Relaxed structures from a DFT study of gaseous SiCl3(dmae); name: trichloro(2-dimethylaminoethoxy)silane

They can include metastable forms and fragments. An ion may have rearranged or come apart. Learned potentials proposed many of the starting structures.

The neutral form of SiCl3(dmae) (4 C, 3 Cl, 10 H, 1 N, 1 O and 1 Si atoms, singlet), relaxed in ωB97X-D3(BJ):
20
pbc="F F F"
Si -1.241 1.717 -1.274
Cl -2.481 2.708 -2.546
Cl -1.797 2.222 0.614
Cl 0.619 2.42 -1.673
O -1.463 0.158 -1.603
C -1.353 -0.984 -0.762
C 0.093 -1.234 -0.369
N 0.609 -0.13 0.427
C 2.05 0.024 0.302
C 0.217 -0.222 1.825
H -1.992 -0.845 0.126
H -1.747 -1.837 -1.334
H 0.686 -1.308 -1.293
H 0.172 -2.211 0.155
H 2.608 -0.842 0.718
H 2.324 0.143 -0.756
H 2.37 0.93 0.838
H 0.689 -1.089 2.336
H -0.873 -0.319 1.917
H 0.511 0.698 2.351

The cation of SiCl3(dmae) (4 C, 3 Cl, 10 H, 1 N, 1 O and 1 Si atoms, charge +1, doublet), relaxed in ωB97X-D3(BJ):
20
pbc="F F F"
Si -1.231 2.023 -1.44
Cl -2.912 1.901 -2.525
Cl -1.703 2.548 0.466
Cl 0.102 3.297 -2.214
O -0.484 0.565 -1.372
C -1.074 -0.599 -0.838
C 0.052 -1.49 -0.287
N 0.802 -0.768 0.724
C 2.048 -0.141 0.357
C 0.205 -0.49 2.008
H -1.798 -0.359 -0.04
H -1.6 -1.169 -1.622
H 0.739 -1.771 -1.096
H -0.38 -2.393 0.172
H 2.731 -0.906 -0.047
H 1.831 0.58 -0.455
H 2.494 0.366 1.219
H 0.968 -0.59 2.795
H -0.641 -1.163 2.193
H -0.149 0.559 2.002

The anion of SiCl3(dmae) (4 C, 3 Cl, 10 H, 1 N, 1 O and 1 Si atoms, charge -1, doublet), relaxed in ωB97X-D3(BJ):
20
pbc="F F F"
Si -1.028 1.745 -1.074
Cl -2.3 2.924 -2.308
Cl -2.292 1.883 0.847
Cl 0.804 1.822 -2.448
O -1.531 0.217 -1.519
C -1.378 -0.933 -0.733
C 0.086 -1.179 -0.383
N 0.612 -0.098 0.436
C 2.044 0.081 0.295
C 0.228 -0.206 1.831
H -1.991 -0.856 0.183
H -1.756 -1.793 -1.316
H 0.657 -1.203 -1.324
H 0.202 -2.17 0.115
H 2.618 -0.793 0.682
H 2.294 0.248 -0.761
H 2.358 0.975 0.858
H 0.719 -1.075 2.328
H -0.86 -0.303 1.925
H 0.512 0.714 2.364

The neutral form of SiCl2(dmae) (4 C, 2 Cl, 10 H, 1 N, 1 O and 1 Si atoms, doublet), relaxed in ωB97X-D3(BJ):
19
pbc="F F F"
Si -0.924 1.493 0.785
Cl 0.702 2.798 0.557
Cl -2.295 2.659 1.882
O -0.536 0.392 1.966
C 0.361 -0.676 1.762
C 1.003 -0.575 0.375
N -0.007 -0.033 -0.542
C 0.566 0.48 -1.79
C -1.08 -0.996 -0.825
H -0.186 -1.628 1.879
H 1.146 -0.651 2.536
H 1.837 0.139 0.397
H 1.385 -1.554 0.033
H -0.216 1.013 -2.351
H 0.959 -0.344 -2.41
H 1.372 1.187 -1.561
H -1.835 -0.513 -1.46
H -0.682 -1.887 -1.341
H -1.568 -1.305 0.109

The cation of SiCl2(dmae) (4 C, 2 Cl, 10 H, 1 N, 1 O and 1 Si atoms, charge +1, singlet), relaxed in ωB97X-D3(BJ):
19
pbc="F F F"
Si 0.785 1.409 -0.524
Cl 1.49 2.631 0.876
Cl -0.271 2.395 -1.901
O 1.836 0.334 -1.107
C 1.356 -1.019 -1.123
C -0.136 -0.986 -0.772
N -0.332 0.12 0.236
C -1.769 0.501 0.367
C 0.201 -0.291 1.577
H 1.945 -1.606 -0.403
H 1.506 -1.444 -2.125
H -0.735 -0.721 -1.654
H -0.507 -1.935 -0.358
H -1.848 1.374 1.028
H -2.323 -0.344 0.799
H -2.176 0.749 -0.62
H 0.027 0.52 2.294
H -0.328 -1.198 1.9
H 1.278 -0.489 1.511

The anion of SiCl2(dmae) (4 C, 2 Cl, 10 H, 1 N, 1 O and 1 Si atoms, charge -1, singlet), relaxed in ωB97X-D3(BJ):
19
pbc="F F F"
Si -0.823 1.282 1.593
Cl -2.151 -0.305 2.37
Cl 2.04 -1.861 -2.231
O -1.641 1.711 0.179
C -1.564 0.861 -0.958
C -0.729 -0.376 -0.616
N 0.236 0.037 0.442
C 0.832 -1.143 1.109
C 1.33 0.856 -0.151
H -2.577 0.555 -1.271
H -1.114 1.428 -1.792
H -1.362 -1.155 -0.173
H -0.173 -0.798 -1.47
H 1.413 -1.715 0.368
H 1.483 -0.791 1.924
H 0.028 -1.754 1.535
H 1.86 0.248 -0.904
H 0.902 1.757 -0.61
H 2.01 1.164 0.656
